Relaxed structures: Fd-3m LaPt2(110) on Im-3m W(110)

1 cell of LaPt2(110) on 6 of W(110), with [1-10] along [1-1-1]; the film is strained by −0.8% and −0.8% in the plane and +1.1% along its normal. The learned potential PET-MAD placed the film on the substrate, for up to three pairs of terminations. DFT then relaxed up to 6 Å on each side of the interface, with the rest of the substrate held and the rest of the film rigid, and the same atoms of each slab alone.

The interface (10 La, 20 Pt and 36 W atoms), relaxed in r2SCAN+rVV10:
66
Lattice="-5.4713 0 0 0 -7.7376 0 0 0 40.32" pbc="T T F"
W -4.559 -6.445 7.415
W -1.823 -6.445 7.415
W -5.47 -3.866 7.415
W -2.735 -3.866 7.415
W -3.647 -1.287 7.415
W -0.911 -1.287 7.415
W -5.47 -7.736 9.565
W -2.734 -7.736 9.565
W -3.646 -5.157 9.565
W -0.911 -5.157 9.565
W -4.558 -2.578 9.565
W -1.823 -2.578 9.565
W -4.559 -6.448 11.793
W -1.824 -6.448 11.793
W -2.736 -3.869 11.793
W 0 -3.869 11.793
W -3.647 -1.29 11.793
W -0.912 -1.29 11.793
W -3.649 -5.162 14.022
W -0.915 -5.163 14.028
W -4.557 -2.575 14.028
W -1.822 -2.576 14.021
W -2.736 0 14.033
W 0 0 14.028
W -0.001 -3.869 16.223
W -4.548 -6.457 16.291
W -1.826 -6.456 16.256
W -2.736 -3.869 16.281
W -3.646 -1.282 16.256
W -0.924 -1.281 16.291
W -0.866 -5.119 18.392
W -4.607 -2.619 18.392
W -3.623 -5.136 18.503
W -1.849 -2.602 18.503
W -2.737 0 18.537
W 0 0 18.508
Pt -1.645 -6.171 20.518
Pt -3.829 -1.566 20.518
Pt -0.002 -3.867 20.66
Pt -2.738 -3.869 21.533
La -4.256 -6.568 21.564
La -1.221 -1.168 21.566
Pt -1.401 -5.74 23.121
Pt -4.077 -2.001 23.12
La -4.094 -4.827 24.383
La -1.385 -2.915 24.382
Pt -0.003 -0.002 24.428
Pt -2.739 -0.002 24.461
Pt -1.371 -5.805 25.819
Pt -4.105 -1.936 25.819
La -4.104 -6.763 27.213
Pt -5.468 -3.875 27.211
Pt -2.739 -3.869 27.214
La -1.369 -0.981 27.213
Pt -1.367 -5.833 28.597
Pt -4.104 -1.912 28.602
La -4.096 -4.914 29.906
La -1.363 -2.834 29.907
Pt -5.466 -7.732 30.041
Pt -2.728 -0.008 30.04
Pt -1.369 -6.102 31.719
Pt -4.107 -1.636 31.717
Pt -5.463 -3.878 32.368
Pt -2.729 -3.864 32.37
La -4.102 -6.548 32.916
La -1.371 -1.179 32.904

The strained slab of Fd-3m LaPt2(110) alone (10 La and 20 Pt atoms), relaxed in r2SCAN+rVV10:
30
Lattice="-5.4713 0 0 0 -7.7376 0 0 0 25.92" pbc="T T F"
La -4.1 -6.194 6.488
Pt -1.365 -5.76 6.902
Pt -4.1 -1.351 7.084
La -1.365 -0.775 7.981
Pt -5.464 -3.767 8.208
Pt -2.741 -3.768 8.207
Pt -1.366 -5.763 9.569
Pt -4.101 -1.929 9.64
La -4.102 -5.038 10.62
La -1.366 -2.893 10.896
Pt -2.724 -0.019 10.971
Pt -0.009 -0.019 10.971
Pt -1.368 -5.81 12.303
Pt -4.102 -1.941 12.303
La -4.101 -6.769 13.696
Pt -5.464 -3.88 13.695
Pt -2.735 -3.874 13.698
La -1.365 -0.986 13.697
Pt -1.363 -5.838 15.08
Pt -4.1 -1.917 15.086
La -4.092 -4.919 16.389
La -1.359 -2.839 16.39
Pt -5.462 0.001 16.524
Pt -2.724 -0.013 16.523
Pt -1.365 -6.107 18.202
Pt -4.103 -1.641 18.201
Pt -5.459 -3.884 18.852
Pt -2.725 -3.869 18.853
La -4.098 -6.554 19.4
La -1.367 -1.184 19.388

The interface (10 La, 20 Pt and 36 W atoms), relaxed in r2SCAN+rVV10:
66
Lattice="-5.4713 0 0 0 -7.7376 0 0 0 40.32" pbc="T T F"
W -4.559 -6.445 7.111
W -1.823 -6.445 7.111
W -5.47 -3.866 7.111
W -2.735 -3.866 7.111
W -3.647 -1.287 7.111
W -0.911 -1.287 7.111
W -5.47 -7.736 9.262
W -2.734 -7.736 9.262
W -3.646 -5.157 9.262
W -0.911 -5.157 9.262
W -4.558 -2.578 9.262
W -1.823 -2.578 9.262
W -4.559 -6.448 11.49
W -1.824 -6.448 11.49
W -2.736 -3.869 11.49
W 0 -3.869 11.49
W -3.647 -1.29 11.49
W -0.912 -1.29 11.49
W -3.642 -5.163 13.727
W -0.909 -5.159 13.722
W -4.555 -2.583 13.72
W -1.824 -2.579 13.726
W -2.741 0 13.716
W -0.005 -0.002 13.73
W -2.725 -3.87 15.938
W -0.906 -1.276 15.942
W -4.581 -6.471 15.959
W -1.819 -6.456 16
W -5.462 -3.865 15.955
W -3.659 -1.282 15.98
W -3.731 -5.201 18.085
W -4.556 -2.545 18.14
W -1.763 -2.537 18.113
W -2.741 -7.735 18.157
W -0.916 -5.177 18.184
W -0.036 -0.02 18.406
Pt -2.756 -3.979 20.067
Pt -4.256 -6.361 20.486
Pt -1.479 -6.422 20.58
La -0.084 -3.474 21.049
La -2.92 -1.206 21.016
Pt -0.178 -0.501 22.322
Pt -2.896 -4.654 22.555
La -0.17 -5.497 23.668
La -2.904 -7.384 23.807
Pt -1.515 -2.56 23.751
Pt -4.244 -2.537 23.753
Pt -0.155 -0.618 25.123
Pt -2.894 -4.446 25.226
Pt -4.252 -6.434 26.527
Pt -1.522 -6.428 26.53
La -0.152 -3.54 26.529
La -2.888 -1.585 26.528
Pt -2.891 -4.495 27.922
Pt -0.153 -0.626 27.922
La -2.89 -7.544 29.325
La -0.157 -5.451 29.257
Pt -4.264 -2.555 29.338
Pt -1.515 -2.556 29.339
Pt -2.89 -4.501 30.605
Pt -0.152 -0.967 31.089
Pt -4.275 -6.485 31.82
Pt -1.507 -6.486 31.821
La -0.156 -3.728 32.354
La -2.892 -1.287 32.529
Pt -2.888 -4.126 33.2

The strained slab of Fd-3m LaPt2(110) alone (10 La and 20 Pt atoms), relaxed in r2SCAN+rVV10:
30
Lattice="-5.4713 0 0 0 -7.7376 0 0 0 26.88" pbc="T T F"
Pt -2.9 -4.184 6.787
La -2.899 -1.434 7.622
La -0.164 -3.798 7.678
Pt -4.276 -6.509 8.132
Pt -1.52 -6.511 8.131
Pt -0.162 -0.961 8.912
Pt -2.897 -4.562 9.404
Pt -4.271 -2.586 10.619
Pt -1.519 -2.588 10.62
La -2.895 -7.516 10.677
La -0.16 -5.465 10.699
Pt -0.161 -0.61 11.973
Pt -2.896 -4.454 12.098
Pt -4.258 -6.441 13.421
Pt -1.528 -6.435 13.424
La -0.158 -3.546 13.423
La -2.894 -1.592 13.423
Pt -2.897 -4.502 14.816
Pt -0.159 -0.633 14.816
La -2.897 -7.551 16.219
La -0.163 -5.458 16.152
Pt -4.27 -2.562 16.232
Pt -1.521 -2.563 16.233
Pt -2.896 -4.508 17.5
Pt -0.159 -0.974 17.983
Pt -4.281 -6.492 18.715
Pt -1.513 -6.492 18.716
La -0.162 -3.735 19.248
La -2.898 -1.294 19.424
Pt -2.894 -4.133 20.094

The interface (10 La, 20 Pt and 36 W atoms), relaxed in r2SCAN+rVV10:
66
Lattice="-5.4713 0 0 0 -7.7376 0 0 0 40.32" pbc="T T F"
W -4.559 -6.445 7.264
W -1.823 -6.445 7.264
W -5.47 -3.866 7.264
W -2.735 -3.866 7.264
W -3.647 -1.287 7.264
W -0.911 -1.287 7.264
W -5.47 -7.736 9.415
W -2.734 -7.736 9.415
W -3.646 -5.157 9.415
W -0.911 -5.157 9.415
W -4.558 -2.578 9.415
W -1.823 -2.578 9.415
W -4.559 -6.448 11.643
W -1.824 -6.448 11.643
W -2.736 -3.869 11.643
W 0 -3.869 11.643
W -3.647 -1.29 11.643
W -0.912 -1.29 11.643
W -2.744 -7.734 13.87
W -0.008 -7.732 13.886
W -3.641 -5.164 13.886
W -0.905 -5.162 13.87
W -4.56 -2.579 13.866
W -1.824 -2.579 13.878
W -5.444 -3.881 16.104
W -2.726 -3.878 16.085
W -3.677 -1.277 16.104
W -0.924 -1.28 16.085
W -4.561 -6.448 16.157
W -1.825 -6.448 16.163
W -1.825 -2.579 18.199
W -2.791 -7.732 18.291
W -0.86 -5.164 18.291
W -4.561 -2.579 18.253
W -3.566 -5.084 18.446
W -0.085 -0.074 18.445
Pt -4.563 -6.449 20.497
Pt -1.827 -6.448 20.512
La -0.466 -3.677 20.957
La -3.187 -1.485 20.957
Pt -3.187 -4.629 22.204
Pt -0.469 -0.528 22.205
La -3.209 -7.39 23.549
La -0.452 -5.507 23.552
Pt -4.565 -2.579 23.564
Pt -1.829 -2.579 23.583
Pt -3.197 -4.483 24.977
Pt -0.463 -0.675 24.979
Pt -4.559 -6.452 26.315
Pt -1.83 -6.445 26.318
La -0.46 -3.557 26.317
La -3.196 -1.602 26.316
Pt -3.199 -4.512 27.71
Pt -0.461 -0.643 27.71
Pt -4.565 -2.577 29.067
Pt -1.826 -2.579 29.068
La -3.2 -7.511 29.165
La -0.467 -5.386 29.162
Pt -3.199 -4.48 30.409
Pt -0.459 -0.682 30.422
Pt -4.567 -6.44 31.74
Pt -1.833 -6.443 31.739
La -0.463 -3.774 32.548
La -3.203 -1.357 32.568
Pt -3.196 -4.302 33.023
Pt -0.466 -0.824 33.038

The strained slab of Fd-3m LaPt2(110) alone (10 La and 20 Pt atoms), relaxed in r2SCAN+rVV10:
30
Lattice="-5.4713 0 0 0 -7.7376 0 0 0 25.6" pbc="T T F"
La -0.47 -3.775 6.689
La -3.205 -1.375 6.684
Pt -4.572 -6.447 7.151
Pt -1.836 -6.445 7.151
Pt -3.206 -4.253 7.869
Pt -0.47 -0.901 7.869
Pt -4.572 -2.576 9.478
Pt -1.836 -2.579 9.478
La -3.204 -7.469 9.626
La -0.468 -5.426 9.627
Pt -3.205 -4.486 10.911
Pt -0.47 -0.668 10.913
Pt -4.568 -6.45 12.288
Pt -1.838 -6.444 12.291
La -0.468 -3.556 12.29
La -3.204 -1.601 12.289
Pt -3.207 -4.511 13.683
Pt -0.47 -0.642 13.683
Pt -4.573 -2.576 15.04
Pt -1.834 -2.577 15.041
La -3.208 -7.51 15.138
La -0.475 -5.385 15.135
Pt -3.207 -4.479 16.382
Pt -0.467 -0.68 16.395
Pt -4.575 -6.439 17.713
Pt -1.841 -6.441 17.712
La -0.471 -3.773 18.521
La -3.211 -1.356 18.541
Pt -3.204 -4.301 18.996
Pt -0.474 -0.823 19.011
